Relaxed structures from a DFT study of these cases:
- bulk polar (Pca21) Hf0.5Zr0.5O2; ordered alloy, stress-free
- bulk rutile RuO2; stress-free
- a shorted capacitor of polar (Pca21) Hf0.5Zr0.5O2 (001) between O-ended RuO2(100) electrodes; 8 cation planes thick, ordered alloy, rutile RuO2 strained to fit the film, abrupt single-domain model

They can include metastable forms, forms that only their symmetry keeps from distorting, and reference structures, such as a clean host or a free molecule. Many lattices were held, and may come from another functional. Learned potentials proposed many of the starting structures, and made any amorphous part.

A periodic stack of film and electrode (24 Hf, 155 O, 30 Ru and 24 Zr atoms), relaxed in r2SCAN+rVV10 with its third lattice vector free:
233
Lattice="5.2453 0 0 0.0046 15.1053 0 -2.0781 1.0464 32.2267" pbc="T T T"
O 3.699 1.197 0.77
O 1.031 1.394 0.829
O 0.934 6.439 0.815
O 4.074 11.259 0.845
O 4.129 8.721 0.917
O 1.471 11.315 0.871
O 1.496 13.906 0.947
O 4.031 3.724 1.013
O 1.385 3.915 1.164
O 3.622 6.222 1.169
O 4.178 13.785 1.214
O 1.466 8.8 1.298
Zr 2.668 0.118 2.238
Zr 2.842 10.131 2.205
Hf 0.242 12.41 2.211
Hf 0.016 2.549 2.3
Hf -0.067 7.499 2.386
Zr 2.61 4.973 2.476
O 4.325 1.057 3.288
O 1.657 1.477 3.303
O 1.574 6.451 3.34
O 4.4 11.152 3.345
O 1.772 11.452 3.333
O 4.226 6.117 3.539
O 3.483 8.719 3.563
O 3.572 3.613 3.668
O 0.902 3.851 3.697
O 0.713 13.767 3.655
O 0.776 8.751 3.789
O 3.286 13.957 3.758
Zr 2.272 7.605 4.902
Zr 2.249 12.659 4.938
Hf 4.834 14.959 4.889
Zr 2.254 2.542 4.963
Hf 4.893 4.91 5.01
Hf 4.901 9.957 4.966
O 0.536 1.456 5.814
O 3.191 11.019 5.787
O 3.195 0.96 5.859
O 3.189 5.987 5.882
O 0.602 6.447 5.934
O 0.593 11.523 5.893
O 3.868 8.605 6.182
O 1.234 8.9 6.249
O 1.198 13.979 6.241
O 3.842 3.579 6.256
O 1.214 3.843 6.253
O 3.845 13.636 6.252
Zr 2.522 10.019 7.447
Hf -0.102 2.508 7.463
Zr 2.49 4.964 7.477
Hf -0.092 7.594 7.485
Hf -0.061 12.642 7.488
Zr 2.541 15.005 7.484
O 1.613 1.508 8.333
O 4.273 11.052 8.323
O 4.217 0.984 8.442
O 1.579 6.528 8.399
O 1.618 11.604 8.41
O 4.179 6.062 8.464
O 3.553 8.675 8.72
O 3.503 3.636 8.807
O 0.863 3.865 8.782
O 0.927 8.934 8.763
O 3.563 13.685 8.83
O 0.913 13.989 8.837
Zr 2.228 2.518 10.018
Hf -0.411 4.896 10.016
Zr 2.276 7.591 9.998
Hf -0.36 9.997 9.979
Zr 2.214 12.691 10.067
Hf -0.425 14.99 10.089
O 3.17 11.045 10.782
O 0.481 1.509 10.88
O 0.573 6.463 10.868
O 3.123 0.923 10.971
O 0.586 11.515 11.042
O 3.281 6.105 11.107
O 3.849 8.691 11.214
O 1.195 3.867 11.317
O 1.182 8.869 11.275
O 3.818 3.604 11.362
O 3.829 13.644 11.427
O 1.183 13.995 11.43
Hf -0.239 7.487 12.441
Zr 2.42 10.075 12.401
Hf -0.117 2.519 12.57
Zr 2.455 4.896 12.572
Hf -0.042 12.686 12.669
Zr 2.573 15.001 12.706
O 1.447 6.481 13.327
O 1.636 1.572 13.397
O 4.193 11.066 13.366
O 4.315 0.904 13.505
O 1.621 11.612 13.515
O 3.392 8.702 13.644
O 3.998 6.162 13.744
O 0.79 8.818 13.781
O 3.478 3.604 13.929
O 0.802 3.907 13.871
O 3.618 13.6 14.036
O 0.978 14.023 14.035
Zr 2.223 7.514 14.915
Hf -0.497 9.88 14.89
Zr 2.119 2.555 15.166
Hf -0.584 4.839 15.214
Zr 2.172 12.65 15.266
Hf -0.479 14.932 15.31
O 3.049 0.858 15.817
O 0.614 11.308 15.885
O 0.782 6.285 15.951
O 3.618 8.703 16.102
O 3.332 11.171 16.224
O 0.612 1.277 16.273
O 0.836 3.778 16.337
O 3.385 6.22 16.341
O 1.007 8.765 16.323
O 3.522 3.612 16.525
O 0.908 13.724 16.614
O 3.627 13.692 16.681
Hf -0.385 7.569 17.377
Hf -0.404 12.143 17.388
Zr 1.979 5.152 17.507
Zr 2.241 9.784 17.667
Zr 2.208 15.175 17.663
Hf -0.118 2.61 17.836
O 3.609 1.226 18.405
O 0.194 5.944 18.394
O 1.272 11.387 18.443
O 3.386 8.422 18.564
O 1.578 3.499 18.672
O 3.913 11.007 18.817
O 0.779 0.956 18.935
O 0.718 8.577 18.903
O 2.363 13.73 19.145
O 2.588 5.986 19.253
O -1.03 3.545 19.367
Ru 0.924 6.794 20.112
Ru -0.899 9.324 20.079
Ru 2.481 11.889 20.053
Ru 2.622 4.241 20.244
Ru 0.848 14.442 20.247
Ru -0.897 1.73 20.251
O -0.682 7.57 20.92
O 2.7 10.076 20.867
O 1.027 5.056 21.003
O 0.942 12.633 20.978
O -0.813 15.059 21.009
O 2.769 2.478 21.055
O 1.899 7.565 21.54
O 0.099 10.084 21.502
O 3.552 12.541 21.506
O 3.648 5.041 21.623
O 0.131 2.509 21.657
O 1.848 15.091 21.673
Ru 3.519 6.846 22.411
Ru 1.712 9.333 22.386
Ru -0.096 11.812 22.411
Ru 1.732 1.766 22.498
Ru 0.014 4.309 22.469
Ru 3.421 14.285 22.469
O 3.336 0.978 23.336
O 1.638 3.568 23.326
O -0.12 6.099 23.301
O 3.346 8.62 23.252
O 1.541 11.092 23.257
O -0.209 13.577 23.304
O 0.707 0.997 23.924
O -0.988 3.558 23.928
O 2.511 6.124 23.913
O 0.719 8.606 23.908
O -1.081 11.076 23.909
O 2.405 13.557 23.927
Ru -0.872 1.766 24.765
Ru 2.667 4.343 24.776
Ru 0.885 6.835 24.783
Ru -0.919 9.312 24.779
Ru 2.527 11.786 24.772
Ru 0.805 14.319 24.767
O 2.802 2.567 25.591
O 1.047 5.07 25.648
O -0.746 7.542 25.646
O 2.684 10.017 25.636
O 0.92 12.546 25.633
O -0.787 15.076 25.614
O 1.847 15.133 26.15
O 0.187 2.541 26.185
O 3.519 12.541 26.231
O -1.567 5.026 26.273
O 1.88 7.52 26.298
O 0.06 10.037 26.276
Ru 1.818 1.821 27.006
Ru 0.06 4.283 27.118
Ru -0.115 11.819 27.107
Ru 3.384 14.341 27.051
Ru -1.735 6.78 27.158
Ru 1.675 9.291 27.153
O 3.372 0.999 27.89
O -0.31 13.605 27.92
O 1.677 3.551 27.997
O -0.11 6.026 28.047
O 3.302 8.556 28.014
O 1.503 11.086 27.984
O 0.805 1.046 28.371
O -0.971 3.413 28.521
O 2.268 13.681 28.517
O 2.535 5.992 28.648
O 0.653 8.555 28.625
O -1.174 11.108 28.57
Ru 0.638 14.497 29.35
Ru -0.763 1.589 29.366
Ru -0.974 9.345 29.435
Ru 2.476 11.949 29.4
Ru 2.765 4.18 29.459
Ru 0.922 6.785 29.469
O 2.977 2.343 30.322
O 2.625 10.166 30.333
O 0.81 12.761 30.262
O -0.97 15.075 30.449
O -0.631 7.588 30.474
O 0.361 2.367 30.637
O 1.332 5.087 30.615
O -1.846 12.605 30.845
O -1.308 4.775 30.927
O 1.946 7.574 30.94
O -0.148 10.163 31.043
O 1.632 15.139 30.969
Zr 0.377 3.766 32.023
Hf 2.96 6.151 32.046
Zr 0.456 8.505 32.143
Hf -1.806 10.929 32.096
Hf 3.078 16.114 32.058
Zr 0.78 13.712 32.153
